Relaxed structures from a DFT study of the bcc Mo(110) / 7.5 N atoms per nm² / CsCl-type NiAl(110) junction

They can include metastable forms and reference structures, such as a clean host or a free molecule. Learned potentials proposed many of the starting structures, and made any amorphous part.

The stack (Al30Mo45N5Ni30), relaxed in r2SCAN under constraints:
110
Lattice="8.3886 0 0 -2.7962 7.9089 0 0 0 33" pbc="T T F"
Mo 0.932 1.318 6.5
Mo 3.728 1.318 6.5
Mo 6.524 1.318 6.5
Mo 0 3.954 6.5
Mo 2.796 3.954 6.5
Mo 5.592 3.954 6.5
Mo -0.932 6.591 6.5
Mo 1.864 6.591 6.5
Mo 4.66 6.591 6.5
Mo 0 0 8.679
Mo 2.796 0 8.679
Mo 5.592 0 8.679
Mo -0.932 2.636 8.679
Mo 1.864 2.636 8.679
Mo 4.66 2.636 8.679
Mo -1.864 5.273 8.679
Mo 0.932 5.273 8.679
Mo 3.728 5.273 8.679
Mo 0.913 1.34 10.847
Mo 0.025 3.962 10.823
Mo 5.558 3.963 10.833
Mo -0.913 6.621 10.842
Mo 4.633 6.613 10.85
Mo 3.739 1.295 10.885
Mo 6.535 1.305 10.896
Mo 2.829 3.914 10.91
Mo 1.897 6.564 10.879
Mo -0.978 2.782 12.927
Mo 6.471 5.405 12.884
Mo -0.046 7.908 13.007
Mo 0.01 0.054 13.116
Mo 4.757 2.472 13.139
Mo 1.917 2.559 13.127
Mo 0.998 5.188 13.061
Mo 2.825 7.692 13.144
Mo 3.847 5.153 13.153
N -0.666 4.547 14.225
N 0.232 1.913 14.286
N 1.159 6.862 14.322
N 4.984 2.345 15.174
N 4.095 4.942 15.152
Mo 6.828 1.404 15.329
Mo 5.981 4.127 15.315
Mo 4.991 6.749 15.401
Mo 4.097 0.571 15.526
Mo 1.448 0.924 15.54
Mo -0.571 6.264 15.453
Mo 3.159 3.168 15.56
Mo 0.551 3.588 15.551
Mo 2.317 5.784 15.58
Ni 7.937 0.347 17.618
Ni 7.027 2.95 17.614
Ni 6.066 5.592 17.653
Ni 1.364 6.923 17.728
Al 5.598 0.966 17.767
Ni 3.235 1.634 17.791
Al 0.954 2.293 17.812
Al 4.669 3.617 17.813
Ni 2.287 4.291 17.788
Al -0.009 4.958 17.758
Al 3.728 6.281 17.82
Al -0.937 7.556 17.804
Al 3.733 0.321 19.827
Ni 1.405 0.986 19.836
Al 7.461 1.65 19.765
Ni 5.131 2.295 19.825
Al 2.803 2.97 19.84
Ni 0.468 3.635 19.819
Al 6.528 4.274 19.768
Ni 4.204 4.948 19.828
Al 1.866 5.614 19.827
Ni -0.472 6.25 19.821
Al 5.592 6.924 19.774
Ni 3.268 7.593 19.841
Ni 7.943 0.337 21.858
Al 5.607 0.994 21.875
Ni 3.268 1.647 21.894
Al 0.94 2.311 21.872
Ni 7.007 2.971 21.856
Al 4.674 3.626 21.87
Ni 2.337 4.288 21.893
Al 0.007 4.945 21.873
Ni 6.072 5.603 21.858
Al 3.743 6.266 21.871
Ni 1.407 6.922 21.893
Al -0.924 7.576 21.875
Al 3.739 0.332 23.923
Ni 1.409 0.991 23.923
Al 7.467 1.65 23.923
Ni 5.137 2.309 23.923
Al 2.807 2.968 23.923
Ni 0.476 3.627 23.923
Al 6.535 4.286 23.923
Ni 4.205 4.945 23.923
Al 1.875 5.604 23.923
Ni -0.456 6.263 23.923
Al 5.603 6.923 23.923
Ni 3.273 7.582 23.923
Ni 7.933 0.332 25.978
Al 5.603 0.991 25.978
Ni 3.273 1.65 25.978
Al 0.942 2.309 25.978
Ni 7.001 2.968 25.978
Al 4.671 3.627 25.978
Ni 2.341 4.286 25.978
Al 0.01 4.945 25.978
Ni 6.069 5.604 25.978
Al 3.739 6.263 25.978
Ni 1.408 6.923 25.978
Al -0.922 7.582 25.978

The stack (Al30Mo45N5Ni30), relaxed in r2SCAN under constraints:
110
Lattice="8.3886 0 0 -2.7962 7.9089 0 0 0 33" pbc="T T F"
Mo 0.932 1.318 6.5
Mo 3.728 1.318 6.5
Mo 6.524 1.318 6.5
Mo 0 3.954 6.5
Mo 2.796 3.954 6.5
Mo 5.592 3.954 6.5
Mo -0.932 6.591 6.5
Mo 1.864 6.591 6.5
Mo 4.66 6.591 6.5
Mo 0 0 8.679
Mo 2.796 0 8.679
Mo 5.592 0 8.679
Mo -0.932 2.636 8.679
Mo 1.864 2.636 8.679
Mo 4.66 2.636 8.679
Mo -1.864 5.273 8.679
Mo 0.932 5.273 8.679
Mo 3.728 5.273 8.679
Mo 0.923 1.342 10.84
Mo -0.006 3.968 10.832
Mo -0.915 6.605 10.834
Mo 3.743 1.297 10.862
Mo 6.537 1.305 10.908
Mo 2.82 3.924 10.895
Mo 5.573 3.955 10.868
Mo 1.904 6.56 10.894
Mo 4.656 6.603 10.856
Mo -1.861 5.421 12.924
Mo 1.861 2.628 12.995
Mo 7.377 2.738 13.012
Mo 0 7.87 12.977
Mo 0.048 0.074 13.11
Mo 4.687 2.428 13.128
Mo 0.965 5.214 13.081
Mo 3.853 5.146 13.166
Mo 2.905 7.736 13.157
N 3.076 1.539 14.323
N 0.313 1.894 14.312
N -0.688 4.476 14.313
N 1.203 6.919 14.348
N 4.136 4.926 15.173
Mo 5.953 3.946 15.301
Mo 6.93 1.297 15.403
Mo 5.079 6.716 15.354
Mo 3.276 3.144 15.538
Mo -0.539 6.254 15.493
Mo 4.451 0.602 15.591
Mo 1.508 0.882 15.626
Mo 0.664 3.598 15.587
Mo 2.359 5.783 15.558
Al 7.115 2.959 17.649
Al 8.004 0.313 17.724
Al 6.116 5.549 17.678
Ni 5.697 0.993 17.849
Al 3.318 1.609 17.819
Ni 1.034 2.256 17.817
Ni 4.75 3.542 17.786
Ni 0.091 4.991 17.753
Ni 3.779 6.297 17.836
Al 1.445 6.944 17.803
Ni -0.896 7.53 17.813
Al 2.388 4.268 17.858
Ni 7.521 1.641 19.795
Al 0.537 3.617 19.83
Ni 6.586 4.249 19.763
Al 4.274 4.918 19.819
Al -0.401 6.233 19.847
Ni 5.649 6.885 19.794
Ni 3.819 0.316 19.884
Al 1.466 0.959 19.861
Al 5.207 2.292 19.863
Ni 2.886 2.939 19.87
Ni 1.949 5.61 19.862
Al 3.346 7.574 19.87
Al 7.998 0.31 21.883
Ni 5.668 0.975 21.916
Al 3.33 1.629 21.915
Ni 0.995 2.291 21.903
Al 7.064 2.954 21.878
Ni 4.73 3.608 21.904
Al 2.401 4.266 21.902
Ni 0.073 4.925 21.904
Al 6.132 5.578 21.874
Ni 3.808 6.238 21.895
Al 1.473 6.901 21.915
Ni -0.86 7.554 21.911
Ni 3.804 0.312 23.951
Al 1.474 0.971 23.951
Ni 7.532 1.63 23.951
Al 5.202 2.289 23.951
Ni 2.872 2.948 23.951
Al 0.542 3.607 23.951
Ni 6.6 4.267 23.951
Al 4.27 4.926 23.951
Ni 1.94 5.585 23.951
Al -0.39 6.244 23.951
Ni 5.668 6.903 23.951
Al 3.338 7.562 23.951
Al 7.998 0.312 26.006
Ni 5.668 0.971 26.006
Al 3.338 1.63 26.006
Ni 1.008 2.289 26.006
Al 7.066 2.948 26.006
Ni 4.736 3.607 26.006
Al 2.406 4.267 26.006
Ni 0.076 4.926 26.006
Al 6.134 5.585 26.006
Ni 3.804 6.244 26.006
Al 1.474 6.903 26.006
Ni -0.856 7.562 26.006

The stack (Al30Mo45N5Ni30), relaxed in r2SCAN under constraints:
110
Lattice="8.3886 0 0 -2.7962 7.9089 0 0 0 33" pbc="T T F"
Mo 0.932 1.318 6.5
Mo 3.728 1.318 6.5
Mo 6.524 1.318 6.5
Mo 0 3.954 6.5
Mo 2.796 3.954 6.5
Mo 5.592 3.954 6.5
Mo -0.932 6.591 6.5
Mo 1.864 6.591 6.5
Mo 4.66 6.591 6.5
Mo 0 0 8.679
Mo 2.796 0 8.679
Mo 5.592 0 8.679
Mo -0.932 2.636 8.679
Mo 1.864 2.636 8.679
Mo 4.66 2.636 8.679
Mo -1.864 5.273 8.679
Mo 0.932 5.273 8.679
Mo 3.728 5.273 8.679
Mo 0.904 1.345 10.846
Mo 0.02 3.967 10.831
Mo 5.561 3.971 10.838
Mo -0.916 6.619 10.843
Mo 3.733 1.292 10.879
Mo 6.536 1.312 10.901
Mo 2.823 3.911 10.908
Mo 1.892 6.562 10.877
Mo 4.634 6.613 10.851
Mo -0.973 2.809 12.946
Mo -1.902 5.413 12.903
Mo 2.746 0.004 12.971
Mo 0.011 0.065 13.111
Mo 4.759 2.456 13.136
Mo 1.904 2.555 13.113
Mo 0.986 5.171 13.077
Mo 3.831 5.161 13.135
Mo 2.809 7.696 13.145
N 0.198 1.898 14.319
N -0.66 4.546 14.286
N 1.141 6.866 14.31
N 4.098 4.961 15.13
N 4.972 2.346 15.17
Mo 6.787 1.334 15.282
Mo 5.966 4.108 15.294
Mo 5.013 6.732 15.349
Mo 3.15 3.215 15.449
Mo 4.066 0.585 15.504
Mo -0.557 6.289 15.491
Mo 1.414 0.926 15.606
Mo 0.562 3.555 15.606
Mo 2.346 5.858 15.567
Al 6.96 2.965 17.637
Al 7.891 0.359 17.66
Ni -0.033 4.979 17.742
Al 6.029 5.611 17.681
Ni 5.554 0.97 17.791
Al 3.193 1.683 17.817
Al 2.275 4.303 17.82
Al 1.325 6.956 17.773
Ni -0.982 7.583 17.816
Ni 0.887 2.314 17.865
Ni 4.623 3.657 17.855
Ni 3.688 6.321 17.851
Ni 7.399 1.664 19.766
Al 5.087 2.317 19.823
Al 0.413 3.652 19.836
Ni 6.47 4.287 19.766
Al 4.154 4.968 19.841
Al -0.519 6.267 19.832
Ni 5.534 6.937 19.778
Ni 3.697 0.341 19.854
Al 1.35 1 19.856
Ni 2.764 2.99 19.858
Ni 1.827 5.64 19.855
Al 3.221 7.607 19.853
Al 7.869 0.347 21.869
Ni 5.541 1.008 21.891
Al 3.205 1.659 21.896
Ni 0.874 2.324 21.901
Al 6.935 2.981 21.863
Ni 4.601 3.636 21.887
Al 2.272 4.302 21.895
Ni -0.062 4.957 21.893
Al 6.001 5.613 21.865
Ni 3.674 6.277 21.895
Al 1.34 6.936 21.9
Ni -0.995 7.587 21.896
Ni 3.667 0.343 23.939
Al 1.337 1.002 23.939
Ni 7.395 1.661 23.939
Al 5.065 2.32 23.939
Ni 2.735 2.979 23.939
Al 0.405 3.638 23.939
Ni 6.463 4.297 23.939
Al 4.133 4.957 23.939
Ni 1.803 5.616 23.939
Al -0.527 6.275 23.939
Ni 5.531 6.934 23.939
Al 3.201 7.593 23.939
Al 7.861 0.343 25.994
Ni 5.531 1.002 25.994
Al 3.201 1.661 25.994
Ni 0.871 2.32 25.994
Al 6.929 2.979 25.994
Ni 4.599 3.638 25.994
Al 2.269 4.297 25.994
Ni -0.061 4.957 25.994
Al 5.997 5.616 25.994
Ni 3.667 6.275 25.994
Al 1.337 6.934 25.994
Ni -0.993 7.593 25.994

The stack (Al30Mo45N5Ni30), relaxed in r2SCAN under constraints:
110
Lattice="8.3886 0 0 -2.7962 7.9089 0 0 0 33" pbc="T T F"
Mo 0.932 1.318 6.5
Mo 3.728 1.318 6.5
Mo 6.524 1.318 6.5
Mo 0 3.954 6.5
Mo 2.796 3.954 6.5
Mo 5.592 3.954 6.5
Mo -0.932 6.591 6.5
Mo 1.864 6.591 6.5
Mo 4.66 6.591 6.5
Mo 0 0 8.679
Mo 2.796 0 8.679
Mo 5.592 0 8.679
Mo -0.932 2.636 8.679
Mo 1.864 2.636 8.679
Mo 4.66 2.636 8.679
Mo -1.864 5.273 8.679
Mo 0.932 5.273 8.679
Mo 3.728 5.273 8.679
Mo 0.923 1.343 10.839
Mo -0.002 3.962 10.83
Mo -0.914 6.607 10.838
Mo 3.744 1.299 10.868
Mo 6.534 1.302 10.904
Mo 2.82 3.928 10.9
Mo 5.574 3.956 10.861
Mo 1.906 6.562 10.892
Mo 4.649 6.602 10.851
Mo -1.875 5.41 12.909
Mo 1.873 2.62 13.011
Mo 7.353 2.727 13.012
Mo -0.004 7.87 12.996
Mo 0.03 0.072 13.112
Mo 4.687 2.431 13.116
Mo 0.975 5.216 13.083
Mo 3.868 5.161 13.175
Mo 2.902 7.724 13.157
N 3.115 1.55 14.329
N 0.316 1.911 14.279
N -0.665 4.476 14.258
N 1.209 6.907 14.354
N 4.151 4.941 15.189
Mo 6.89 1.342 15.443
Mo 5.987 4.036 15.356
Mo -0.552 6.232 15.45
Mo 5.054 6.764 15.408
Mo 0.667 3.607 15.549
Mo 4.415 0.565 15.626
Mo 1.471 0.885 15.567
Mo 3.308 3.142 15.569
Mo 2.349 5.749 15.581
Ni 7.148 2.967 17.612
Ni 8.048 0.333 17.699
Ni 6.165 5.564 17.661
Ni 3.341 1.591 17.792
Al 1.063 2.281 17.818
Al 4.774 3.57 17.795
Ni 2.39 4.271 17.808
Al 0.114 4.967 17.765
Al 3.82 6.275 17.816
Ni 1.466 6.947 17.78
Al -0.841 7.535 17.826
Al 5.725 0.992 17.861
Al 7.576 1.652 19.798
Al 2.913 2.953 19.848
Ni 0.585 3.631 19.835
Al 6.64 4.266 19.776
Ni 4.317 4.927 19.822
Al 1.985 5.607 19.845
Ni -0.353 6.241 19.843
Al 5.705 6.902 19.8
Al 3.846 0.318 19.86
Ni 1.511 0.971 19.857
Ni 5.24 2.301 19.876
Ni 3.397 7.583 19.873
Ni 8.054 0.324 21.885
Al 5.719 0.985 21.902
Ni 3.376 1.641 21.914
Al 1.049 2.302 21.893
Ni 7.117 2.967 21.877
Al 4.782 3.624 21.894
Ni 2.447 4.276 21.908
Al 0.121 4.936 21.893
Ni 6.189 5.593 21.876
Al 3.858 6.249 21.891
Ni 1.523 6.91 21.915
Al -0.811 7.567 21.897
Al 3.848 0.321 23.945
Ni 1.518 0.98 23.945
Al 7.576 1.639 23.945
Ni 5.246 2.298 23.945
Al 2.916 2.957 23.945
Ni 0.585 3.616 23.945
Al 6.644 4.276 23.945
Ni 4.314 4.935 23.945
Al 1.984 5.594 23.945
Ni -0.347 6.253 23.945
Al 5.712 6.912 23.945
Ni 3.382 7.571 23.945
Ni 8.042 0.321 26
Al 5.712 0.98 26
Ni 3.382 1.639 26
Al 1.051 2.298 26
Ni 7.11 2.957 26
Al 4.78 3.616 26
Ni 2.45 4.276 26
Al 0.119 4.935 26
Ni 6.178 5.594 26
Al 3.848 6.253 26
Ni 1.518 6.912 26
Al -0.813 7.571 26

The stack (Al30Mo45N5Ni30), relaxed in r2SCAN under constraints:
110
Lattice="8.3886 0 0 -2.7962 7.9089 0 0 0 33" pbc="T T F"
Mo 0.932 1.318 6.5
Mo 3.728 1.318 6.5
Mo 6.524 1.318 6.5
Mo 0 3.954 6.5
Mo 2.796 3.954 6.5
Mo 5.592 3.954 6.5
Mo -0.932 6.591 6.5
Mo 1.864 6.591 6.5
Mo 4.66 6.591 6.5
Mo 0 0 8.679
Mo 2.796 0 8.679
Mo 5.592 0 8.679
Mo -0.932 2.636 8.679
Mo 1.864 2.636 8.679
Mo 4.66 2.636 8.679
Mo -1.864 5.273 8.679
Mo 0.932 5.273 8.679
Mo 3.728 5.273 8.679
Mo 0.017 3.971 10.834
Mo 5.554 3.968 10.826
Mo -0.922 6.615 10.848
Mo 4.63 6.611 10.847
Mo 0.938 1.335 10.857
Mo 3.739 1.29 10.884
Mo 6.537 1.311 10.875
Mo 2.807 3.922 10.898
Mo 1.881 6.56 10.872
Mo 7.391 2.81 12.921
Mo 6.43 5.398 12.891
Mo 0.072 0.074 13.1
Mo 1.914 2.539 13.142
Mo 4.726 2.498 13.111
Mo 3.752 5.145 13.105
Mo 0.93 5.232 13.11
Mo 0.045 7.84 13.07
Mo 2.857 7.752 13.119
N 0.234 1.923 14.248
N -0.706 4.571 14.243
N 4.929 2.376 15.12
N 3.96 5.013 15.1
N 3.005 7.638 15.125
Mo 6.816 1.475 15.311
Mo 5.883 4.172 15.317
Mo -0.562 6.296 15.422
Mo 4.911 6.782 15.376
Mo 3.979 0.589 15.464
Mo 3.095 3.22 15.547
Mo 1.34 0.908 15.585
Mo 0.49 3.573 15.553
Mo 2.113 5.833 15.599
Ni 6.938 2.99 17.603
Ni 5.988 5.618 17.62
Ni 7.838 0.348 17.657
Al -0.08 4.981 17.749
Al 5.508 1.017 17.794
Ni 3.154 1.679 17.768
Al 0.855 2.305 17.829
Al 4.588 3.652 17.811
Ni 2.208 4.304 17.779
Al 3.645 6.28 17.833
Ni 1.278 6.965 17.776
Al -1.018 7.579 17.827
Al 3.641 0.359 19.84
Al 7.368 1.678 19.779
Ni 5.038 2.333 19.833
Al 2.71 2.991 19.842
Ni 0.379 3.658 19.822
Al 6.442 4.305 19.764
Ni 4.11 4.962 19.844
Al 1.779 5.633 19.837
Ni -0.552 6.276 19.822
Al 5.504 6.94 19.784
Ni 3.179 7.616 19.831
Ni 1.306 1.008 19.85
Ni 7.852 0.361 21.869
Al 5.52 1.019 21.878
Ni 3.181 1.673 21.904
Al 0.851 2.337 21.881
Ni 6.918 2.998 21.863
Al 4.587 3.653 21.88
Ni 2.252 4.313 21.904
Al -0.079 4.97 21.879
Ni 5.988 5.629 21.861
Al 3.656 6.293 21.877
Ni 1.321 6.948 21.901
Al -1.011 7.601 21.882
Al 3.654 0.359 23.931
Ni 1.323 1.018 23.931
Al 7.382 1.677 23.931
Ni 5.052 2.336 23.931
Al 2.722 2.995 23.931
Ni 0.391 3.654 23.931
Al 6.45 4.313 23.931
Ni 4.12 4.972 23.931
Al 1.79 5.631 23.931
Ni -0.541 6.29 23.931
Al 5.518 6.949 23.931
Ni 3.188 7.608 23.931
Ni 7.848 0.359 25.986
Al 5.518 1.018 25.986
Ni 3.188 1.677 25.986
Al 0.857 2.336 25.986
Ni 6.916 2.995 25.986
Al 4.586 3.654 25.986
Ni 2.256 4.313 25.986
Al -0.075 4.972 25.986
Ni 5.984 5.631 25.986
Al 3.654 6.29 25.986
Ni 1.323 6.949 25.986
Al -1.007 7.608 25.986

The stack (Al30Mo45N5Ni30), relaxed in r2SCAN under constraints:
110
Lattice="8.3886 0 0 -2.7962 7.9089 0 0 0 33" pbc="T T F"
Mo 0.932 1.318 6.5
Mo 3.728 1.318 6.5
Mo 6.524 1.318 6.5
Mo 0 3.954 6.5
Mo 2.796 3.954 6.5
Mo 5.592 3.954 6.5
Mo -0.932 6.591 6.5
Mo 1.864 6.591 6.5
Mo 4.66 6.591 6.5
Mo 0 0 8.679
Mo 2.796 0 8.679
Mo 5.592 0 8.679
Mo -0.932 2.636 8.679
Mo 1.864 2.636 8.679
Mo 4.66 2.636 8.679
Mo -1.864 5.273 8.679
Mo 0.932 5.273 8.679
Mo 3.728 5.273 8.679
Mo 0.921 1.338 10.832
Mo 0 3.979 10.817
Mo 3.74 1.306 10.857
Mo 6.532 1.293 10.894
Mo 2.825 3.94 10.893
Mo 5.559 3.967 10.857
Mo -0.926 6.601 10.858
Mo 1.897 6.576 10.875
Mo 4.679 6.583 10.882
Mo 7.412 2.759 12.892
Mo 1.829 2.688 13.001
Mo 0.97 5.276 13.049
Mo -0.04 7.903 12.965
Mo 0.031 0.028 13.139
Mo 4.729 2.528 13.136
Mo -1.793 5.305 13.053
Mo 2.873 7.715 13.128
Mo 3.856 5.182 13.192
N 0.254 1.905 14.24
N 2.9 1.551 14.349
N 1.147 6.938 14.34
N 5.085 2.464 15.148
N 4.052 4.992 15.204
Mo 6.91 1.553 15.39
Mo 0.43 3.704 15.383
Mo 5.988 4.239 15.42
Mo -0.641 6.366 15.374
Mo 4.937 6.813 15.408
Mo 4.311 0.606 15.56
Mo 1.388 0.925 15.588
Mo 3.19 3.187 15.593
Mo 2.239 5.756 15.582
Ni 7.964 0.437 17.678
Al 0.98 2.407 17.741
Ni 7.057 3.066 17.659
Al 0.018 5.057 17.685
Ni 6.079 5.696 17.685
Ni 1.397 7.031 17.74
Al 5.647 1.078 17.821
Ni 3.27 1.698 17.781
Al 4.68 3.71 17.845
Ni 2.301 4.373 17.803
Al 3.733 6.371 17.817
Al -0.905 7.633 17.831
Al 3.768 0.418 19.839
Ni 1.438 1.092 19.833
Al 7.501 1.749 19.783
Al 2.833 3.058 19.84
Ni 0.498 3.729 19.789
Al 6.56 4.377 19.779
Ni 4.237 5.048 19.85
Al 1.895 5.708 19.828
Ni -0.439 6.338 19.817
Al 5.626 7.02 19.798
Ni 5.171 2.4 19.855
Ni 3.315 7.685 19.862
Ni 7.969 0.431 21.876
Al 5.632 1.087 21.888
Ni 3.291 1.741 21.902
Al 0.965 2.408 21.873
Ni 7.034 3.066 21.862
Al 4.698 3.721 21.883
Ni 2.361 4.38 21.895
Al 0.036 5.036 21.872
Ni 6.101 5.697 21.871
Al 3.768 6.358 21.886
Ni 1.43 7.013 21.896
Al -0.897 7.671 21.875
Al 3.759 0.423 23.931
Ni 1.429 1.082 23.931
Al 7.488 1.742 23.931
Ni 5.157 2.401 23.931
Al 2.827 3.06 23.931
Ni 0.497 3.719 23.931
Al 6.555 4.378 23.931
Ni 4.225 5.037 23.931
Al 1.895 5.696 23.931
Ni -0.435 6.355 23.931
Al 5.623 7.014 23.931
Ni 3.293 7.673 23.931
Ni 7.954 0.423 25.986
Al 5.623 1.082 25.986
Ni 3.293 1.742 25.986
Al 0.963 2.401 25.986
Ni 7.021 3.06 25.986
Al 4.691 3.719 25.986
Ni 2.361 4.378 25.986
Al 0.031 5.037 25.986
Ni 6.089 5.696 25.986
Al 3.759 6.355 25.986
Ni 1.429 7.014 25.986
Al -0.901 7.673 25.986

The stack (Al30Mo45N5Ni30), relaxed in r2SCAN under constraints:
110
Lattice="8.3886 0 0 -2.7962 7.9089 0 0 0 33" pbc="T T F"
Mo 0.932 1.318 6.5
Mo 3.728 1.318 6.5
Mo 6.524 1.318 6.5
Mo 0 3.954 6.5
Mo 2.796 3.954 6.5
Mo 5.592 3.954 6.5
Mo -0.932 6.591 6.5
Mo 1.864 6.591 6.5
Mo 4.66 6.591 6.5
Mo 0 0 8.679
Mo 2.796 0 8.679
Mo 5.592 0 8.679
Mo -0.932 2.636 8.679
Mo 1.864 2.636 8.679
Mo 4.66 2.636 8.679
Mo -1.864 5.273 8.679
Mo 0.932 5.273 8.679
Mo 3.728 5.273 8.679
Mo -0.021 3.971 10.837
Mo -0.918 6.605 10.831
Mo 4.624 6.609 10.833
Mo 0.943 1.34 10.861
Mo 3.753 1.302 10.871
Mo 6.534 1.318 10.886
Mo 2.804 3.938 10.862
Mo 5.596 3.928 10.888
Mo 1.882 6.575 10.884
Mo 6.454 5.412 12.893
Mo 0.036 0.04 13.022
Mo 1.825 2.682 12.972
Mo 4.679 2.472 13.116
Mo -0.886 2.664 13.134
Mo 3.766 5.165 13.076
Mo 0.934 5.253 13.058
Mo 2.868 7.82 13.131
Mo 0.025 7.875 13.078
N 2.949 1.628 14.335
N -0.724 4.563 14.25
N 3.938 5.015 15.08
N 3.029 7.627 15.133
Mo 5.808 4.073 15.232
Mo 1.162 1.081 15.28
Mo -0.571 6.322 15.342
Mo 6.731 1.56 15.373
Mo 4.856 6.795 15.356
Mo 0.54 3.672 15.498
Mo 4.086 0.541 15.601
Mo 3.165 3.222 15.556
Mo 2.138 5.823 15.6
N -1.985 7.332 16.444
Ni 7.967 0.472 17.619
Ni 7.059 3.091 17.558
Ni 6.113 5.702 17.569
Al 5.621 1.116 17.819
Ni 3.295 1.804 17.784
Al 0.99 2.422 17.789
Al 4.717 3.736 17.76
Ni 2.326 4.376 17.794
Al 0.063 5.063 17.753
Ni 1.415 7.023 17.848
Al -0.768 7.761 17.84
Al 3.729 6.356 17.854
Al 6.573 4.404 19.734
Ni 1.422 1.108 19.812
Al 7.492 1.777 19.756
Ni 5.174 2.443 19.842
Al 2.842 3.088 19.849
Ni 0.508 3.743 19.827
Ni -0.422 6.38 19.809
Al 5.639 7.034 19.783
Al 3.784 0.463 19.872
Ni 4.248 5.055 19.852
Al 1.909 5.714 19.867
Ni 3.315 7.7 19.862
Ni 7.051 3.096 21.847
Ni 6.128 5.724 21.844
Ni 7.978 0.458 21.852
Al 5.653 1.12 21.885
Ni 3.313 1.774 21.909
Al 0.98 2.428 21.877
Al 4.723 3.752 21.884
Ni 2.385 4.404 21.913
Al 0.052 5.066 21.876
Al 3.792 6.384 21.887
Ni 1.451 7.044 21.917
Al -0.883 7.703 21.874
Al 3.786 0.455 23.931
Ni 1.455 1.114 23.931
Al 7.514 1.773 23.931
Ni 5.184 2.432 23.931
Al 2.853 3.091 23.931
Ni 0.523 3.75 23.931
Al 6.582 4.409 23.931
Ni 4.252 5.068 23.931
Al 1.921 5.727 23.931
Ni -0.409 6.387 23.931
Al 5.65 7.046 23.931
Ni 3.32 7.705 23.931
Ni 7.98 0.455 25.986
Al 5.65 1.114 25.986
Ni 3.32 1.773 25.986
Al 0.989 2.432 25.986
Ni 7.048 3.091 25.986
Al 4.718 3.75 25.986
Ni 2.387 4.409 25.986
Al 0.057 5.068 25.986
Ni 6.116 5.727 25.986
Al 3.786 6.387 25.986
Ni 1.455 7.046 25.986
Al -0.875 7.705 25.986

The stack (Al30Mo45N5Ni30), relaxed in r2SCAN under constraints:
110
Lattice="8.3886 0 0 -2.7962 7.9089 0 0 0 33" pbc="T T F"
Mo 0.932 1.318 6.5
Mo 3.728 1.318 6.5
Mo 6.524 1.318 6.5
Mo 0 3.954 6.5
Mo 2.796 3.954 6.5
Mo 5.592 3.954 6.5
Mo -0.932 6.591 6.5
Mo 1.864 6.591 6.5
Mo 4.66 6.591 6.5
Mo 0 0 8.679
Mo 2.796 0 8.679
Mo 5.592 0 8.679
Mo -0.932 2.636 8.679
Mo 1.864 2.636 8.679
Mo 4.66 2.636 8.679
Mo -1.864 5.273 8.679
Mo 0.932 5.273 8.679
Mo 3.728 5.273 8.679
Mo 0.911 1.336 10.826
Mo 0.022 3.969 10.829
Mo 5.558 3.968 10.829
Mo 3.735 1.305 10.873
Mo 6.519 1.295 10.883
Mo 2.822 3.939 10.881
Mo -0.922 6.62 10.863
Mo 1.885 6.58 10.875
Mo 4.666 6.59 10.885
Mo 7.386 2.764 12.884
Mo 2.731 0.039 12.995
Mo -1.811 5.311 13.024
Mo 0.014 0.05 13.115
Mo 4.697 2.536 13.09
Mo 1.873 2.609 13.075
Mo 0.977 5.233 13.054
Mo 3.813 5.183 13.128
Mo 2.811 7.748 13.131
N 0.22 1.925 14.236
N 1.1 6.912 14.328
N 4.861 2.401 15.113
N 3.988 5.005 15.127
Mo 6.73 1.564 15.268
Mo 0.325 3.74 15.31
Mo 5.876 4.158 15.261
Mo -0.665 6.303 15.272
Mo 4.906 6.776 15.386
Mo 1.444 1.064 15.525
Mo 4.116 0.595 15.565
Mo 3.07 3.212 15.603
Mo 2.227 5.811 15.596
N -1.952 7.292 16.56
Ni 7.993 0.547 17.568
Ni 7.065 3.12 17.561
Ni 6.177 5.678 17.608
Al 1.009 2.515 17.741
Al 0.13 5.088 17.695
Al 5.659 1.127 17.763
Ni 3.277 1.805 17.819
Al 4.726 3.763 17.818
Al 3.775 6.409 17.841
Ni 1.482 7.065 17.79
Ni 2.395 4.429 17.853
Al -0.731 7.738 17.925
Al 7.536 1.803 19.734
Al 6.609 4.421 19.749
Ni 1.472 1.156 19.83
Ni 5.215 2.451 19.839
Ni 0.544 3.781 19.809
Ni -0.388 6.375 19.826
Al 5.677 7.074 19.797
Al 3.826 0.48 19.873
Al 2.88 3.121 19.871
Ni 4.289 5.102 19.869
Al 1.948 5.756 19.864
Ni 3.354 7.739 19.852
Ni 7.09 3.119 21.841
Ni 8.015 0.495 21.851
Al 5.689 1.146 21.888
Ni 3.347 1.798 21.915
Al 1.017 2.463 21.879
Al 4.759 3.773 21.885
Ni 2.424 4.439 21.923
Al 0.088 5.089 21.882
Ni 6.155 5.746 21.855
Al 3.826 6.421 21.892
Ni 1.483 7.07 21.914
Al -0.85 7.727 21.878
Al 3.819 0.482 23.934
Ni 1.489 1.141 23.934
Al 7.547 1.8 23.934
Ni 5.217 2.459 23.934
Al 2.887 3.118 23.934
Ni 0.556 3.777 23.934
Al 6.615 4.436 23.934
Ni 4.285 5.095 23.934
Al 1.955 5.754 23.934
Ni -0.376 6.413 23.934
Al 5.683 7.072 23.934
Ni 3.353 7.731 23.934
Ni 8.013 0.482 25.989
Al 5.683 1.141 25.989
Ni 3.353 1.8 25.989
Al 1.023 2.459 25.989
Ni 7.081 3.118 25.989
Al 4.751 3.777 25.989
Ni 2.421 4.436 25.989
Al 0.09 5.095 25.989
Ni 6.149 5.754 25.989
Al 3.819 6.413 25.989
Ni 1.489 7.072 25.989
Al -0.842 7.731 25.989
